Relaxed surfaces of P6B2O16KLi11 (Imm2)

Miller indices refer to the conventional cell with roughly a = 6.3 Å, b = 51.1 Å, c = 5.3 Å. A slab's termination, or an adsorbate's site, needn't be the most stable one. Unless it was free, the lattice is the bulk crystal's, which may come from another functional.

A (010) slab (4 B, 2 K, 22 Li, 32 O and 12 P atoms), relaxed in r2SCAN+rVV10 with the first 47 atoms held:
72
Lattice="5.3367 0 0 0 6.3149 0 0 0 37.744" pbc="T T F"
Li 0.659 1.575 13.483
O 4.07 1.886 13.531
O 4.07 4.429 13.531
Li 0.659 4.74 13.483
Li 3.234 0 13.626
O 1.864 3.157 13.689
P 3.385 3.157 14.073
O 1.369 0 14.235
O 3.442 3.157 15.617
P 1.521 0 15.778
Li 1.463 3.157 15.898
O 3.03 0 16.097
O 0.846 1.281 16.342
O 0.846 5.034 16.342
Li 4.122 1.552 16.467
Li 4.122 4.762 16.467
Li 1.454 1.605 18.249
Li 1.454 4.71 18.249
O 3.514 1.876 18.375
O 3.514 4.438 18.375
O 0.361 3.157 18.619
Li 4.131 0 18.818
P 4.189 3.157 18.938
O 0.773 0 19.099
O 4.037 3.157 20.482
P 0.716 0 20.643
O 4.532 0 21.027
Li 0.565 3.157 21.09
O 1.402 1.271 21.186
Li 3.327 1.583 21.233
Li 3.327 4.732 21.233
O 1.402 5.044 21.186
Li 4.348 0 23.029
O 0.285 3.157 23.146
Li 1.468 1.622 23.175
O 3.448 1.864 23.202
O 3.448 4.451 23.202
Li 1.468 4.693 23.175
P 4.179 3.157 23.676
O 0.711 0 23.828
O 4.109 3.157 25.217
P 0.821 0 25.385
Li 3.43 1.397 25.498
Li 3.43 4.918 25.498
O 1.607 1.246 25.805
O 1.607 5.068 25.805
O 4.705 0 25.941
K 3.221 0 7.718
O 2 3.157 8.826
O 4.238 1.908 8.913
O 4.238 4.407 8.913
Li 0.728 1.758 9.255
P 3.463 3.157 9.348
Li 0.728 4.557 9.255
O 1.447 0 9.492
O 3.388 3.157 10.907
P 1.513 0 11.034
O 0.778 1.293 11.505
Li 4.133 1.533 11.547
Li 4.133 4.782 11.547
O 0.778 5.022 11.505
O 2.951 0 11.574
Li 1.679 3.157 11.684
K 0.571 3.157 26.941
P 2.285 0 29.671
B 4.074 0 29.817
B 1.417 1.575 29.903
P 4.957 1.574 29.947
B 1.417 4.74 29.903
P 4.957 4.741 29.947
B 4.085 3.157 29.974
P 2.289 3.157 30.05

A (010) slab (4 B, 2 K, 22 Li, 32 O and 12 P atoms), relaxed in r2SCAN+rVV10:
72
Lattice="5.3367 0 0 0 6.3149 0 0 0 38.9901" pbc="T T F"
Li 1.514 1.712 8.129
O 3.421 1.87 8.06
O 0.296 3.157 8.139
O 3.421 4.444 8.06
Li 1.514 4.602 8.129
Li 4.127 0 8.199
P 4.138 3.157 8.53
O 0.729 0 8.604
O 4.088 3.157 10.091
P 0.701 0 10.157
O 4.548 0 10.604
O 1.414 1.276 10.661
Li 3.352 1.567 10.74
Li 0.548 3.157 10.695
Li 3.352 4.748 10.74
O 1.414 5.039 10.661
Li 4.358 0 12.577
Li 1.486 1.623 12.697
O 3.455 1.862 12.738
O 0.295 3.157 12.688
O 3.455 4.452 12.738
Li 1.486 4.692 12.697
P 4.184 3.157 13.209
O 0.739 0 13.343
O 4.114 3.157 14.751
P 0.83 0 14.903
Li 3.432 1.398 15.017
Li 3.432 4.917 15.017
O 1.611 1.246 15.332
O 1.611 5.068 15.332
O 4.708 0 15.44
K 0.577 3.157 16.464
P 2.344 0 19.495
B 4.131 0 19.495
B 1.471 1.578 19.495
P 5.014 1.574 19.495
P 2.351 3.157 19.495
B 4.146 3.157 19.495
B 1.471 4.737 19.495
P 5.014 4.74 19.495
K 0.577 3.157 22.526
O 4.708 0 23.55
O 1.611 1.246 23.658
O 1.611 5.068 23.658
Li 3.432 1.398 23.973
Li 3.432 4.917 23.973
P 0.83 0 24.087
O 4.114 3.157 24.239
O 0.739 0 25.647
P 4.184 3.157 25.781
Li 1.486 1.623 26.293
O 3.455 1.862 26.252
O 0.295 3.157 26.302
O 3.455 4.452 26.252
Li 1.486 4.692 26.293
Li 4.358 0 26.413
Li 3.352 1.567 28.25
Li 3.352 4.748 28.25
O 1.414 1.276 28.329
Li 0.548 3.157 28.295
O 1.414 5.039 28.329
O 4.548 0 28.386
P 0.701 0 28.834
O 4.088 3.157 28.899
O 0.729 0 30.386
P 4.138 3.157 30.46
Li 4.127 0 30.791
Li 1.514 1.712 30.861
O 3.421 1.87 30.93
O 0.296 3.157 30.851
O 3.421 4.444 30.93
Li 1.514 4.602 30.861
